Relaxed structures from a DFT study of the aqueous cleavage of the In-N bond of [In(OH)3-NH2]⁻ (a cluster model of InN in an alkali) by H2O2 (keeping its O-O bond); 3 further explicit waters

They can include metastable forms and fragments. Learned potentials proposed many of the starting structures.

The reactants' complex (13 H, 1 In, 1 N and 8 O atoms, charge -1, singlet), relaxed in B3LYP-D4 in a continuum of water:
23
pbc="F F F"
O -0.19 -0.47 -2.308
In -1.107 -0.22 -0.361
O -3.064 0.029 -1.07
O -0.227 -2.054 0.197
N -2.048 -0.03 1.767
O 2.217 0.264 -1.914
O 2.052 1.664 -1.575
O 1.653 0.628 2.171
O 0.081 1.486 0.123
O 2.388 -1.403 0.342
H -0.623 0.11 -2.951
H -3.056 -0.011 -2.038
H -0.53 -2.328 1.075
H -2.522 0.87 1.878
H -2.739 -0.759 1.963
H 1.253 -0.035 -2.153
H -1.332 -0.085 2.496
H 1.041 1.038 1.509
H 2.027 -0.122 1.658
H 1.299 1.647 -0.892
H -0.464 2.284 0.205
H 2.45 -0.796 -0.429
H 1.439 -1.71 0.31

The products' complex (13 H, 1 In, 1 N and 8 O atoms, charge -1, singlet), relaxed in B3LYP-D4 in a continuum of water:
23
pbc="F F F"
O 1.602 0.37 -3.511
In 0.491 -0.134 -1.841
O -1.524 -0.516 -2.176
O 1.152 -1.83 -0.841
N 1.328 0.074 2.257
O 1.932 1.537 0.078
O 0.636 1.571 -0.595
O -0.669 -2.222 1.16
O -2.612 -0.377 0.3
O -1.32 1.944 1.167
H 1.668 -0.401 -4.096
H -1.883 0.105 -2.828
H 2.027 -1.66 -0.46
H 0.898 0.648 2.986
H 2.132 -0.39 2.686
H 1.728 0.983 0.911
H -0.566 1.839 0.517
H 0.005 -2.114 0.44
H -1.384 -1.593 0.911
H 0.653 -0.659 2.018
H -2.242 0.465 0.651
H -1.767 2.763 0.906
H -2.287 -0.405 -0.64

An intermediate (13 H, 1 In, 1 N and 8 O atoms, charge -1, singlet), relaxed in B3LYP-D4 in a continuum of water:
23
pbc="F F F"
O 2.533 -0.053 -1.252
In 0.684 -0.544 -0.381
O -0.126 -1.759 -1.952
O 0.496 -1.925 1.193
N 1.047 1.054 1.227
O -1.574 0.417 -2.172
O -0.782 0.949 -1.063
O -1.42 -0.947 2.756
O 1.371 2.325 -2.185
O -2.448 1.078 1.084
H 2.722 -0.661 -1.982
H -0.573 -2.53 -1.571
H 0.254 -2.794 0.839
H 0.184 1.268 1.734
H 1.386 1.929 0.821
H -1.186 -0.504 -2.259
H 1.738 0.749 1.917
H -2.066 -1.649 2.924
H -0.716 -1.371 2.179
H 1.954 1.562 -1.957
H 0.498 2.005 -1.857
H -2.115 0.363 1.671
H -1.86 1.038 0.285

A reactant or product on its own (4 H, 1 In and 5 O atoms, charge -1, singlet), relaxed in B3LYP-D4 in a continuum of water:
10
pbc="F F F"
O -1.267 -0.541 -1.943
O -0.407 0.578 -1.555
In 0.382 0.134 0.37
O 1.385 1.841 0.975
O -1.175 -0.347 1.651
O 1.666 -1.488 0.255
H -2.152 -0.226 -1.692
H 0.769 2.59 0.971
H -1.527 -1.216 1.404
H 2.326 -1.324 -0.436
